Relaxed surfaces of La2MgO4 (Cmce)

Miller indices refer to the conventional cell with roughly a = 5.6 Å, b = 12.5 Å, c = 5.7 Å. A slab's termination, or an adsorbate's site, needn't be the most stable one. Unless it was free, the lattice is the bulk crystal's, which may come from another functional.

A (010) slab (8 La, 4 Mg and 16 O atoms), relaxed in r2SCAN:
28
Lattice="5.5103 0 0 0 5.5997 0 0 0 26.304" pbc="T T F"
O 2.605 3.188 7.803
O 5.357 5.186 7.803
La 0.251 2.922 8.17
La 3.004 5.448 8.167
O 1.709 1.106 9.731
O 4.466 1.671 9.75
Mg 0.055 0.001 9.919
Mg 2.808 2.774 9.925
O 1.158 3.927 10.141
O 3.915 4.449 10.148
La 2.664 0.052 11.738
La 5.42 2.726 11.737
O 0.134 0.299 12.18
O 2.847 2.477 12.17
O 5.353 3.076 14.113
O 2.728 5.281 14.109
La 2.805 2.862 14.545
La 0.023 5.529 14.55
O 1.569 1.614 16.116
O 4.351 1.098 16.257
Mg 5.448 2.787 16.358
O 1.058 4.437 16.44
Mg 2.72 5.552 16.37
O 3.798 3.879 16.55
La 0.025 0.125 18.109
La 2.552 2.618 18.115
O 2.493 0.331 18.481
O 0.191 2.416 18.481
